Relaxed structures from a DFT study of Ge on Ru's site at the basal ⟨a⟩ edge dislocation in Ru (P63/mmc)

They can include metastable forms and reference structures, such as a clean host or a free molecule. Learned potentials proposed many of the starting structures, and made any amorphous part.

The defect in the dipole's cell (GeRu743), relaxed in PBEsol with the first 500 atoms held:
744
Lattice="41.8698 0 0 0.0729 25.5336 2.3305 0 0 9.3219" pbc="T T T"
Ru 9.901 5.577 0.554
Ru 4.471 1.298 0.74
Ru 15.733 1.311 0.733
Ru 7.262 1.406 0.698
Ru 10.095 1.443 0.69
Ru 12.938 1.419 0.696
Ru 4.173 5.471 0.749
Ru 16.022 5.474 0.738
Ru 7.103 5.578 0.681
Ru 13.245 5.621 0.669
Ru 21.319 1.009 0.784
Ru 40.768 1.008 0.784
Ru 1.676 1.15 0.764
Ru 18.534 1.159 0.763
Ru 26.981 4.971 0.786
Ru 35.134 4.976 0.785
Ru 24.264 5.072 0.781
Ru 37.849 5.077 0.781
Ru 21.541 5.201 0.775
Ru 40.57 5.202 0.775
Ru 1.43 5.335 0.768
Ru 18.815 5.339 0.767
Ru 8.628 3.496 1.405
Ru 11.547 3.532 1.365
Ru 0.19 3.17 1.537
Ru 20.036 3.173 1.536
Ru 2.963 3.311 1.514
Ru 17.249 3.324 1.504
Ru 5.788 3.47 1.456
Ru 14.428 3.473 1.461
Ru 31.063 7.032 1.546
Ru 25.691 7.139 1.548
Ru 28.376 7.061 1.546
Ru 33.751 7.065 1.547
Ru 36.436 7.144 1.549
Ru 23.187 11.537 1.545
Ru 38.963 11.541 1.546
Ru 22.799 3.031 1.552
Ru 39.3 3.033 1.553
Ru 23.013 7.254 1.551
Ru 39.115 7.257 1.551
Ru 20.35 7.39 1.56
Ru 41.782 7.389 1.557
Ru 2.553 7.53 1.575
Ru 17.712 7.539 1.58
Ru 5.15 7.698 1.622
Ru 15.136 7.723 1.636
Ru 20.576 11.691 1.563
Ru 41.578 11.687 1.561
Ru 2.316 11.837 1.58
Ru 17.971 11.848 1.583
Ru 4.92 11.984 1.602
Ru 15.368 11.998 1.605
Ru 7.533 12.089 1.621
Ru 10.146 12.115 1.636
Ru 12.755 12.094 1.623
Ru 20.738 16.004 1.55
Ru 41.43 16 1.55
Ru 2.19 16.139 1.56
Ru 18.112 16.15 1.561
Ru 4.835 16.262 1.568
Ru 7.493 16.35 1.574
Ru 15.468 16.273 1.569
Ru 10.153 16.38 1.577
Ru 12.812 16.356 1.575
Ru 7.663 7.888 1.708
Ru 12.62 7.874 1.74
Ru 10.159 7.818 1.769
Ru 11.422 5.6 2.842
Ru 8.68 5.588 2.918
Ru 8.665 1.425 3.028
Ru 11.523 1.447 3.008
Ru 14.332 1.374 3.049
Ru 5.598 5.536 3.048
Ru 0.287 1.079 3.105
Ru 19.927 1.083 3.104
Ru 3.072 1.224 3.084
Ru 17.135 1.235 3.081
Ru 5.876 1.366 3.051
Ru 28.34 4.937 3.118
Ru 33.775 4.941 3.117
Ru 25.622 5.018 3.114
Ru 36.492 5.023 3.114
Ru 22.904 5.135 3.109
Ru 39.209 5.138 3.109
Ru 0.062 5.268 3.103
Ru 20.179 5.269 3.102
Ru 2.804 5.402 3.094
Ru 17.424 5.408 3.087
Ru 14.637 5.551 3.055
Ru 28.409 9.181 3.082
Ru 31.069 9.156 3.08
Ru 33.728 9.185 3.083
Ru 25.753 9.265 3.088
Ru 36.386 9.271 3.089
Ru 23.11 9.389 3.096
Ru 39.031 9.393 3.096
Ru 20.483 9.535 3.108
Ru 41.662 9.532 3.106
Ru 2.405 9.682 3.123
Ru 17.877 9.694 3.126
Ru 20.646 13.848 3.094
Ru 41.514 13.845 3.095
Ru 2.259 13.991 3.11
Ru 18.035 14.002 3.112
Ru 4.883 14.128 3.126
Ru 15.413 14.139 3.127
Ru 7.516 14.218 3.138
Ru 12.781 14.225 3.141
Ru 10.149 14.255 3.145
Ru 2.106 18.274 3.105
Ru 18.208 18.285 3.106
Ru 4.784 18.389 3.108
Ru 15.529 18.399 3.109
Ru 7.47 18.469 3.11
Ru 10.157 18.503 3.111
Ru 12.845 18.476 3.11
Ru 1.918 22.499 3.104
Ru 18.419 22.509 3.104
Ru 4.67 22.621 3.091
Ru 15.664 22.633 3.09
Ru 7.418 22.709 3.08
Ru 10.166 22.745 3.076
Ru 12.916 22.717 3.08
Ru 4.992 9.849 3.151
Ru 15.295 9.866 3.158
Ru 7.577 9.971 3.202
Ru 10.145 9.992 3.228
Ru 12.716 9.982 3.209
Ru 10.095 3.496 3.707
Ru 12.965 3.523 3.729
Ru 4.374 3.387 3.818
Ru 15.847 3.402 3.819
Ru 7.219 3.535 3.766
Ru 6.004 24.78 3.836
Ru 14.339 24.794 3.835
Ru 8.776 24.852 3.818
Ru 11.563 24.857 3.816
Ru 24.178 2.965 3.89
Ru 37.924 2.969 3.89
Ru 21.42 3.101 3.875
Ru 40.679 3.101 3.876
Ru 1.574 3.241 3.858
Ru 18.645 3.248 3.851
Ru 29.719 7.038 3.877
Ru 32.407 7.041 3.877
Ru 27.032 7.095 3.877
Ru 35.094 7.098 3.878
Ru 24.351 7.192 3.88
Ru 37.776 7.198 3.88
Ru 21.679 7.32 3.885
Ru 40.451 7.322 3.884
Ru 1.236 7.458 3.894
Ru 19.028 7.463 3.896
Ru 3.858 7.61 3.922
Ru 16.419 7.627 3.931
Ru 24.496 11.463 3.868
Ru 37.652 11.47 3.869
Ru 21.881 11.614 3.884
Ru 40.271 11.614 3.884
Ru 1.012 11.762 3.901
Ru 19.273 11.769 3.903
Ru 3.618 11.914 3.922
Ru 16.671 11.926 3.925
Ru 6.225 12.043 3.942
Ru 14.065 12.057 3.946
Ru 0.873 16.07 3.886
Ru 19.427 16.079 3.886
Ru 3.511 16.205 3.895
Ru 16.792 16.215 3.895
Ru 6.163 16.311 3.901
Ru 14.141 16.321 3.902
Ru 8.823 16.374 3.906
Ru 11.482 16.376 3.906
Ru 0.649 20.329 3.881
Ru 19.677 20.339 3.882
Ru 3.369 20.455 3.876
Ru 16.955 20.466 3.876
Ru 6.086 20.557 3.871
Ru 8.803 20.618 3.868
Ru 11.521 20.618 3.868
Ru 14.239 20.567 3.871
Ru 0.451 24.524 3.873
Ru 19.899 24.53 3.872
Ru 3.228 24.663 3.855
Ru 17.116 24.674 3.852
Ru 6.408 7.809 3.983
Ru 13.884 7.835 4.021
Ru 8.841 12.116 3.961
Ru 11.449 12.112 3.962
Ru 8.9 7.882 4.086
Ru 11.399 7.853 4.086
Ru 10.269 5.571 5.209
Ru 13.051 5.58 5.301
Ru 21.319 1.009 5.445
Ru 40.768 1.008 5.445
Ru 1.677 1.151 5.426
Ru 18.533 1.158 5.423
Ru 4.471 1.296 5.399
Ru 15.732 1.314 5.398
Ru 7.263 1.408 5.362
Ru 10.099 1.441 5.35
Ru 12.938 1.415 5.354
Ru 26.981 4.971 5.446
Ru 35.133 4.976 5.447
Ru 24.264 5.072 5.442
Ru 37.85 5.078 5.442
Ru 21.542 5.2 5.436
Ru 40.57 5.203 5.437
Ru 1.424 5.335 5.429
Ru 18.805 5.34 5.428
Ru 4.2 5.466 5.408
Ru 16.055 5.485 5.403
Ru 6.974 5.611 5.356
Ru 27.08 9.217 5.416
Ru 29.738 9.161 5.411
Ru 32.398 9.161 5.412
Ru 35.058 9.222 5.416
Ru 24.429 9.324 5.422
Ru 37.711 9.328 5.423
Ru 21.794 9.461 5.431
Ru 40.349 9.462 5.431
Ru 1.101 9.605 5.444
Ru 19.177 9.613 5.447
Ru 21.949 13.77 5.415
Ru 40.21 13.77 5.416
Ru 0.951 13.918 5.433
Ru 19.341 13.926 5.434
Ru 3.57 14.062 5.449
Ru 0.77 18.21 5.434
Ru 19.542 18.219 5.433
Ru 3.444 18.335 5.437
Ru 16.87 18.346 5.438
Ru 6.126 18.435 5.439
Ru 14.188 18.442 5.44
Ru 8.813 18.493 5.441
Ru 11.502 18.498 5.441
Ru 0.54 22.431 5.442
Ru 19.799 22.439 5.442
Ru 3.295 22.563 5.428
Ru 17.041 22.574 5.428
Ru 6.044 22.671 5.416
Ru 8.793 22.734 5.408
Ru 11.54 22.739 5.406
Ru 14.29 22.681 5.415
Ru 3.703 9.761 5.466
Ru 16.585 9.782 5.469
Ru 6.28 9.925 5.505
Ru 14.003 9.938 5.516
Ru 16.725 14.076 5.45
Ru 6.198 14.183 5.463
Ru 8.833 14.246 5.474
Ru 14.098 14.19 5.466
Ru 11.465 14.251 5.474
Ru 8.864 9.995 5.552
Ru 11.425 9.997 5.553
Ru 8.654 3.524 6.037
Ru 5.778 3.46 6.131
Ru 11.563 3.492 6.06
Ru 14.411 3.491 6.104
Ru 10.173 24.868 6.145
Ru 22.8 3.03 6.213
Ru 39.301 3.033 6.214
Ru 0.189 3.17 6.199
Ru 20.034 3.174 6.195
Ru 2.968 3.313 6.171
Ru 17.253 3.323 6.17
Ru 31.063 7.032 6.207
Ru 25.691 7.139 6.209
Ru 28.375 7.061 6.207
Ru 33.75 7.065 6.208
Ru 36.436 7.144 6.209
Ru 23.013 7.254 6.212
Ru 39.115 7.258 6.212
Ru 20.35 7.39 6.219
Ru 41.782 7.389 6.219
Ru 2.556 7.528 6.234
Ru 17.717 7.541 6.242
Ru 23.187 11.538 6.206
Ru 38.963 11.541 6.207
Ru 20.576 11.691 6.224
Ru 41.578 11.687 6.222
Ru 2.316 11.837 6.241
Ru 17.971 11.849 6.244
Ru 20.739 16.005 6.21
Ru 41.43 15.999 6.211
Ru 2.19 16.139 6.221
Ru 18.112 16.15 6.222
Ru 4.835 16.262 6.229
Ru 7.493 16.349 6.235
Ru 15.468 16.273 6.23
Ru 10.152 16.38 6.238
Ru 12.812 16.356 6.235
Ru 2.01 20.394 6.209
Ru 18.316 20.404 6.209
Ru 4.727 20.509 6.204
Ru 15.597 20.52 6.204
Ru 7.445 20.594 6.2
Ru 10.162 20.626 6.198
Ru 12.879 20.6 6.2
Ru 21.291 24.456 6.213
Ru 40.931 24.453 6.213
Ru 1.84 24.595 6.194
Ru 18.507 24.604 6.193
Ru 4.617 24.726 6.174
Ru 15.727 24.736 6.174
Ru 7.388 24.823 6.159
Ru 12.949 24.831 6.153
Ru 5.148 7.696 6.282
Ru 15.139 7.734 6.302
Ru 4.92 11.984 6.263
Ru 15.369 11.998 6.266
Ru 7.533 12.088 6.28
Ru 10.145 12.115 6.297
Ru 12.755 12.094 6.286
Ru 10.139 7.82 6.431
Ru 7.669 7.877 6.381
Ru 12.633 7.89 6.387
Ru 8.727 5.606 7.514
Ru 11.46 5.591 7.553
Ru 3.073 1.223 7.745
Ru 17.135 1.237 7.741
Ru 5.872 1.363 7.715
Ru 8.673 1.441 7.674
Ru 11.529 1.432 7.689
Ru 14.325 1.382 7.705
Ru 5.578 5.539 7.727
Ru 14.614 5.551 7.693
Ru 28.409 9.181 7.743
Ru 31.068 9.156 7.74
Ru 33.728 9.184 7.744
Ru 25.753 9.266 7.749
Ru 7.418 22.709 7.742
Ru 10.167 22.744 7.737
Ru 12.915 22.716 7.74
Ru 0.286 1.079 7.766
Ru 19.926 1.083 7.765
Ru 28.34 4.937 7.779
Ru 33.775 4.941 7.779
Ru 25.622 5.018 7.775
Ru 36.492 5.023 7.775
Ru 22.904 5.135 7.77
Ru 39.209 5.138 7.77
Ru 0.06 5.268 7.764
Ru 20.178 5.269 7.763
Ru 2.807 5.401 7.752
Ru 17.427 5.41 7.752
Ru 36.386 9.271 7.75
Ru 23.109 9.389 7.757
Ru 39.031 9.393 7.757
Ru 20.483 9.535 7.768
Ru 41.662 9.532 7.768
Ru 2.405 9.682 7.783
Ru 17.878 9.694 7.788
Ru 4.992 9.846 7.812
Ru 15.296 9.871 7.82
Ru 20.646 13.849 7.755
Ru 41.515 13.844 7.756
Ru 2.259 13.991 7.771
Ru 18.035 14.002 7.772
Ru 4.883 14.127 7.786
Ru 15.413 14.14 7.789
Ru 7.516 14.219 7.8
Ru 12.781 14.225 7.801
Ru 10.149 14.255 7.806
Ru 2.105 18.275 7.767
Ru 18.207 18.285 7.767
Ru 4.785 18.389 7.769
Ru 15.53 18.399 7.77
Ru 7.469 18.47 7.771
Ru 10.158 18.503 7.772
Ru 12.845 18.476 7.771
Ru 1.919 22.499 7.765
Ru 18.419 22.508 7.765
Ru 4.671 22.622 7.751
Ru 15.664 22.633 7.752
Ru 7.572 9.978 7.861
Ru 10.147 9.992 7.889
Ru 12.711 9.979 7.872
Ru 7.233 3.523 8.403
Ru 10.09 3.501 8.373
Ru 12.978 3.547 8.415
Ru 21.419 3.101 8.536
Ru 40.678 3.101 8.538
Ru 1.576 3.241 8.517
Ru 18.647 3.249 8.515
Ru 4.365 3.387 8.488
Ru 15.836 3.402 8.469
Ru 29.719 7.039 8.538
Ru 32.407 7.04 8.538
Ru 27.032 7.094 8.539
Ru 35.094 7.1 8.539
Ru 24.351 7.193 8.541
Ru 37.776 7.197 8.541
Ru 21.679 7.32 8.545
Ru 40.451 7.322 8.545
Ru 24.496 11.464 8.529
Ru 37.652 11.469 8.53
Ru 21.881 11.613 8.545
Ru 40.271 11.614 8.545
Ru 0.873 16.071 8.547
Ru 19.428 16.078 8.547
Ru 0.649 20.33 8.542
Ru 19.678 20.338 8.543
Ru 3.37 20.455 8.537
Ru 16.956 20.466 8.537
Ru 6.086 20.557 8.532
Ru 8.803 20.615 8.529
Ru 11.521 20.622 8.529
Ru 14.238 20.566 8.532
Ru 0.45 24.524 8.534
Ru 19.899 24.531 8.533
Ru 3.229 24.663 8.515
Ru 17.116 24.675 8.513
Ru 6.003 24.781 8.498
Ru 8.778 24.85 8.479
Ru 14.338 24.793 8.495
Ru 11.565 24.858 8.479
Ru 24.178 2.964 8.551
Ru 37.923 2.969 8.551
Ru 1.237 7.458 8.554
Ru 19.03 7.463 8.559
Ru 3.858 7.607 8.583
Ru 16.42 7.631 8.595
Ru 1.012 11.762 8.562
Ru 19.273 11.769 8.564
Ru 3.618 11.912 8.583
Ru 16.671 11.928 8.587
Ru 6.224 12.047 8.604
Ru 8.841 12.112 8.62
Ru 11.449 12.118 8.625
Ru 14.064 12.053 8.607
Ru 3.511 16.204 8.556
Ru 16.792 16.216 8.557
Ru 6.163 16.312 8.562
Ru 14.141 16.32 8.564
Ru 8.823 16.373 8.567
Ru 11.483 16.377 8.567
Ru 6.411 7.811 8.66
Ru 13.888 7.837 8.66
Ru 8.905 7.877 8.739
Ru 11.405 7.865 8.753
Ru 27.08 9.218 10.076
Ru 29.738 9.159 10.072
Ru 32.398 9.162 10.073
Ru 35.058 9.221 10.077
Ru 24.429 9.323 10.083
Ru 37.71 9.328 10.084
Ru 21.794 9.461 10.093
Ru 40.349 9.461 10.092
Ru 1.102 9.605 10.105
Ru 19.177 9.613 10.107
Ru 3.701 9.763 10.126
Ru 16.581 9.779 10.133
Ru 21.949 13.771 10.076
Ru 40.21 13.77 10.077
Ru 0.951 13.918 10.094
Ru 19.341 13.926 10.095
Ru 3.57 14.063 10.11
Ru 16.725 14.075 10.112
Ru 6.198 14.181 10.124
Ru 8.833 14.248 10.134
Ru 11.465 14.249 10.136
Ru 14.098 14.192 10.126
Ru 0.77 18.21 10.094
Ru 19.542 18.219 10.095
Ru 3.444 18.335 10.098
Ru 16.87 18.346 10.099
Ru 6.126 18.434 10.101
Ru 14.188 18.444 10.101
Ru 8.813 18.495 10.102
Ru 11.502 18.497 10.102
Ru 0.54 22.431 10.102
Ru 19.8 22.439 10.104
Ru 3.295 22.563 10.089
Ru 17.041 22.575 10.089
Ru 6.044 22.671 10.077
Ru 8.793 22.735 10.068
Ru 11.541 22.739 10.069
Ru 14.289 22.68 10.076
Ru 6.283 9.923 10.167
Ru 14.004 9.938 10.177
Ru 8.863 10.001 10.21
Ru 11.424 9.991 10.218
Ru 4.617 24.724 10.837
Ru 15.725 24.739 10.833
Ru 7.392 24.823 10.816
Ru 12.953 24.833 10.817
Ru 10.167 24.869 10.807
Ru 2.01 20.394 10.87
Ru 18.316 20.404 10.87
Ru 4.728 20.509 10.865
Ru 15.597 20.52 10.865
Ru 7.445 20.593 10.861
Ru 10.162 20.626 10.859
Ru 12.88 20.6 10.861
Ru 21.292 24.456 10.874
Ru 40.932 24.453 10.874
Ru 1.84 24.595 10.855
Ru 18.506 24.604 10.854
Ru 29.665 0.64 0.813
Ru 32.428 0.646 0.813
Ru 26.881 0.741 0.807
Ru 35.216 0.752 0.806
Ru 24.097 0.873 0.796
Ru 37.995 0.877 0.796
Ru 29.7 4.907 0.785
Ru 32.413 4.911 0.785
Ru 28.438 11.31 1.526
Ru 31.072 11.276 1.523
Ru 33.708 11.314 1.527
Ru 25.807 11.401 1.534
Ru 36.34 11.409 1.536
Ru 31.075 15.528 1.487
Ru 33.653 15.548 1.499
Ru 28.508 15.553 1.491
Ru 25.932 15.687 1.523
Ru 36.227 15.701 1.526
Ru 23.346 15.85 1.54
Ru 38.817 15.852 1.542
Ru 28.31 2.808 1.568
Ru 31.05 2.761 1.57
Ru 33.794 2.815 1.567
Ru 25.558 2.905 1.56
Ru 36.545 2.912 1.561
Ru 31.069 17.799 2.94
Ru 31.079 13.407 3.049
Ru 28.607 17.647 3.004
Ru 33.548 17.664 2.994
Ru 31.042 0.629 3.142
Ru 28.278 0.674 3.141
Ru 33.822 0.688 3.139
Ru 25.489 0.803 3.133
Ru 36.605 0.811 3.132
Ru 22.706 0.942 3.12
Ru 39.383 0.943 3.12
Ru 31.057 4.905 3.113
Ru 28.464 13.439 3.057
Ru 33.691 13.444 3.061
Ru 25.854 13.544 3.064
Ru 36.3 13.553 3.067
Ru 23.253 13.694 3.079
Ru 38.904 13.697 3.081
Ru 26.089 17.836 3.052
Ru 36.075 17.854 3.06
Ru 23.502 18.004 3.088
Ru 38.673 18.007 3.091
Ru 20.868 18.146 3.1
Ru 41.312 18.14 3.101
Ru 23.934 22.227 3.133
Ru 38.28 22.229 3.133
Ru 21.172 22.369 3.116
Ru 41.039 22.365 3.115
Ru 29.608 21.934 3.192
Ru 32.642 21.953 3.201
Ru 26.741 22.094 3.159
Ru 35.487 22.101 3.153
Ru 29.8 15.524 3.803
Ru 32.358 15.531 3.806
Ru 27.218 15.605 3.838
Ru 34.94 15.618 3.844
Ru 26.937 2.849 3.894
Ru 29.681 2.777 3.899
Ru 32.421 2.781 3.897
Ru 35.168 2.857 3.893
Ru 27.121 11.345 3.86
Ru 29.756 11.283 3.852
Ru 32.39 11.284 3.853
Ru 35.025 11.351 3.862
Ru 24.642 15.769 3.863
Ru 37.518 15.778 3.864
Ru 22.045 15.927 3.877
Ru 40.121 15.926 3.878
Ru 27.854 19.922 3.949
Ru 34.381 19.918 3.946
Ru 25.133 20.071 3.901
Ru 37.069 20.075 3.898
Ru 22.385 20.201 3.889
Ru 39.815 20.198 3.888
Ru 31.115 23.993 3.942
Ru 28.287 24.099 3.918
Ru 33.959 24.116 3.916
Ru 25.463 24.245 3.9
Ru 36.766 24.253 3.9
Ru 22.675 24.388 3.888
Ru 39.55 24.388 3.887
Ge 31.155 19.945 4.094
Ru 29.855 17.611 5.308
Ru 32.306 17.628 5.301
Ru 29.7 4.907 5.445
Ru 32.414 4.907 5.445
Ru 29.769 13.407 5.377
Ru 32.386 13.41 5.377
Ru 27.156 13.483 5.39
Ru 34.997 13.495 5.393
Ru 24.553 13.618 5.402
Ru 37.602 13.623 5.404
Ru 27.35 17.739 5.351
Ru 34.812 17.76 5.379
Ru 24.806 17.926 5.407
Ru 37.366 17.932 5.413
Ru 22.19 18.076 5.425
Ru 39.989 18.073 5.427
Ru 29.665 0.641 5.474
Ru 32.432 0.646 5.472
Ru 26.884 0.736 5.468
Ru 35.215 0.751 5.466
Ru 24.098 0.872 5.457
Ru 37.995 0.877 5.457
Ru 28.161 22.005 5.509
Ru 34.08 22.023 5.495
Ru 25.329 22.158 5.476
Ru 36.888 22.163 5.476
Ru 22.552 22.298 5.454
Ru 39.662 22.297 5.452
Ru 31.105 21.897 5.579
Ru 31.081 15.5 6.133
Ru 28.509 15.556 6.145
Ru 28.309 2.806 6.227
Ru 31.051 2.768 6.231
Ru 33.794 2.813 6.228
Ru 25.559 2.905 6.221
Ru 36.546 2.913 6.221
Ru 28.437 11.305 6.186
Ru 31.073 11.276 6.183
Ru 33.709 11.311 6.188
Ru 25.807 11.401 6.195
Ru 36.34 11.408 6.197
Ru 33.646 15.572 6.153
Ru 25.931 15.685 6.186
Ru 36.227 15.697 6.189
Ru 23.346 15.849 6.2
Ru 38.817 15.853 6.203
Ru 23.747 20.133 6.224
Ru 38.454 20.134 6.223
Ru 21.03 20.269 6.217
Ru 41.169 20.263 6.216
Ru 32.534 24.06 6.248
Ru 26.873 24.163 6.238
Ru 35.364 24.176 6.239
Ru 24.067 24.316 6.225
Ru 38.16 24.32 6.224
Ru 29.247 19.836 6.348
Ru 32.972 19.867 6.329
Ru 26.509 20.005 6.255
Ru 35.696 20.012 6.252
Ru 29.7 24.029 6.271
Ru 31.04 17.649 7.609
Ru 28.461 13.436 7.714
Ru 31.076 13.401 7.707
Ru 33.692 13.44 7.715
Ru 25.853 13.543 7.726
Ru 36.3 13.553 7.728
Ru 23.252 13.694 7.74
Ru 38.904 13.697 7.742
Ru 28.596 17.636 7.663
Ru 33.549 17.651 7.677
Ru 26.086 17.835 7.716
Ru 36.069 17.852 7.724
Ru 23.501 18.004 7.748
Ru 38.673 18.005 7.75
Ru 31.046 0.632 7.806
Ru 28.275 0.68 7.798
Ru 33.819 0.696 7.803
Ru 25.489 0.805 7.792
Ru 36.607 0.816 7.79
Ru 22.706 0.942 7.781
Ru 39.383 0.943 7.781
Ru 31.057 4.9 7.776
Ru 20.868 18.146 7.761
Ru 41.313 18.141 7.763
Ru 32.632 21.971 7.844
Ru 26.739 22.087 7.821
Ru 35.481 22.091 7.825
Ru 23.939 22.226 7.794
Ru 38.279 22.23 7.79
Ru 21.171 22.369 7.778
Ru 41.038 22.364 7.777
Ru 29.672 21.882 7.885
Ru 27.121 11.347 8.521
Ru 29.755 11.283 8.515
Ru 32.39 11.284 8.516
Ru 35.025 11.354 8.522
Ru 29.794 15.515 8.471
Ru 32.358 15.519 8.473
Ru 27.213 15.6 8.502
Ru 34.938 15.618 8.504
Ru 24.64 15.769 8.524
Ru 37.52 15.777 8.527
Ru 22.044 15.928 8.538
Ru 40.12 15.926 8.539
Ru 39.806 20.198 8.549
Ru 22.676 24.388 8.548
Ru 39.549 24.388 8.548
Ru 29.68 2.777 8.56
Ru 32.421 2.782 8.561
Ru 26.935 2.851 8.555
Ru 35.169 2.859 8.555
Ru 27.9 19.935 8.614
Ru 34.213 19.975 8.617
Ru 25.134 20.071 8.564
Ru 37.091 20.069 8.562
Ru 22.387 20.202 8.55
Ru 31.119 24.017 8.602
Ru 28.3 24.085 8.576
Ru 33.955 24.116 8.577
Ru 25.465 24.244 8.562
Ru 36.766 24.251 8.56
Ru 31.457 19.864 8.712
Ru 29.866 17.631 9.933
Ru 29.772 13.411 10.043
Ru 32.381 13.418 10.045
Ru 32.296 17.614 9.968
Ru 27.353 17.742 10.018
Ru 34.805 17.756 10.019
Ru 27.157 13.484 10.052
Ru 34.997 13.489 10.051
Ru 24.553 13.618 10.063
Ru 37.602 13.625 10.065
Ru 24.808 17.927 10.066
Ru 37.365 17.936 10.073
Ru 22.19 18.076 10.087
Ru 39.987 18.073 10.089
Ru 25.332 22.159 10.138
Ru 36.888 22.161 10.133
Ru 22.553 22.298 10.115
Ru 39.66 22.298 10.114
Ru 31.117 21.888 10.235
Ru 28.157 22.012 10.172
Ru 34.069 22.046 10.178
Ru 26.511 20.007 10.915
Ru 35.692 20.012 10.899
Ru 23.746 20.134 10.885
Ru 38.453 20.135 10.886
Ru 21.03 20.269 10.877
Ru 41.168 20.263 10.876
Ru 29.702 24.045 10.915
Ru 32.524 24.046 10.918
Ru 26.869 24.173 10.899
Ru 35.369 24.189 10.9
Ru 24.067 24.317 10.886
Ru 38.159 24.321 10.884
Ru 29.26 19.834 10.972
Ru 32.942 19.859 10.957
